Relaxed structures: In0.25Al0.75N/Al0.625Ga0.375N on GaN(10−10)

Each layer is strained to the substrate's lattice, and an alloy is one quasirandom cell.

A superlattice of the two layers (Al44Ga12In8N64), relaxed in r2SCAN:
128
Lattice="10.362 0 0 0 6.364 0 0 0 21.8553" pbc="T T T"
N 0.613 4.627 0.849
N 5.78 4.904 0.848
N 5.79 1.464 0.902
Al 3.885 1.603 0.909
N 0.613 1.733 0.855
Al 3.884 4.762 0.896
Al 9.102 4.751 0.947
Al 9.099 1.607 0.955
N 3.364 6.362 1.683
Al 1.295 3.183 1.846
Al 6.529 6.34 1.793
In 1.267 6.36 1.837
N 3.254 3.184 1.866
In 6.481 3.207 1.853
N 8.616 3.181 1.908
N 8.496 6.358 1.854
N 6.055 6.222 3.602
N 0.717 3.189 3.705
Al 3.776 3.201 3.745
Al 9.177 3.19 3.723
In 3.923 6.341 3.707
Al 9.08 6.336 3.725
N 5.659 3.334 3.781
N 0.624 6.346 3.849
In 6.539 1.629 4.631
N 8.668 1.6 4.637
Al 6.522 4.743 4.636
N 8.457 4.736 4.639
Al 1.256 1.586 4.656
N 3.167 1.69 4.709
N 3.141 4.671 4.733
Al 1.262 4.768 4.667
N 0.651 1.468 6.435
N 5.824 4.666 6.401
N 0.596 4.895 6.421
Al 3.845 1.602 6.482
Al 9.144 1.572 6.477
Al 3.893 4.76 6.461
Al 9.083 4.777 6.462
N 5.722 1.713 6.552
N 3.357 3.196 7.295
N 8.613 0 7.409
Al 6.517 3.179 7.379
N 8.49 3.17 7.381
Al 1.295 6.354 7.396
N 3.252 6.351 7.412
In 6.475 0.004 7.475
In 1.265 3.195 7.454
Al 9.169 0.01 9.227
N 6.048 3.075 9.189
N 0.708 0.006 9.25
Al 3.768 0.016 9.296
In 3.919 3.166 9.307
Al 9.064 3.156 9.256
N 5.649 0.146 9.406
N 0.608 3.165 9.476
N 8.43 1.55 10.117
N 8.645 4.793 10.119
Al 1.254 1.559 10.246
Al 6.499 1.59 10.218
Al 1.249 4.796 10.24
N 3.132 1.474 10.286
In 6.524 4.81 10.273
N 3.162 4.892 10.28
N 0.662 1.573 12.049
Al 3.85 1.57 12.025
N 5.814 1.611 12.019
Ga 9.047 1.582 11.997
Ga 9.108 4.778 12.025
N 0.71 4.788 12.064
Al 3.809 4.799 12.062
N 5.723 4.776 12.226
Al 1.287 0.01 12.94
N 3.201 0.018 12.909
Al 6.425 0.023 12.94
Al 1.281 3.171 12.911
N 3.198 3.17 12.854
Al 6.428 3.176 12.941
N 8.364 3.186 12.916
N 8.356 6.359 12.928
N 0.63 0.001 14.722
Ga 3.85 0.006 14.739
N 5.822 0.019 14.714
Al 9.062 0.001 14.699
N 0.636 3.181 14.708
Ga 3.842 3.179 14.712
N 5.817 3.17 14.71
Al 9.066 3.182 14.692
Al 1.253 1.591 15.6
N 3.172 1.596 15.642
Ga 6.477 1.597 15.625
N 8.463 1.594 15.555
Al 1.255 4.774 15.595
N 3.177 4.77 15.633
Ga 6.47 4.773 15.603
N 8.459 4.772 15.552
N 0.685 1.588 17.409
Al 3.85 1.592 17.405
N 5.79 1.595 17.45
Ga 9.067 1.592 17.418
N 0.685 4.776 17.406
Al 3.851 4.774 17.402
N 5.792 4.772 17.44
Ga 9.064 4.772 17.416
N 3.209 0 18.243
N 3.213 3.183 18.233
Al 1.288 0 18.288
Al 6.444 0.002 18.264
N 8.373 0 18.338
Al 1.29 3.182 18.266
Al 6.442 3.182 18.281
N 8.366 3.182 18.334
N 5.827 0.005 20.019
N 0.639 3.18 20.036
N 0.648 0.001 20.092
Ga 3.853 0 20.097
Al 9.077 0.001 20.111
Ga 3.861 3.182 20.075
N 5.837 3.178 20.06
Al 9.075 3.179 20.1
Al 1.259 1.619 20.947
Al 1.257 4.744 20.943
Ga 6.5 4.792 20.928
N 3.181 1.606 21.006
Ga 6.495 1.57 20.952
N 8.485 1.593 21.003
N 3.175 4.758 20.999
N 8.488 4.768 20.997
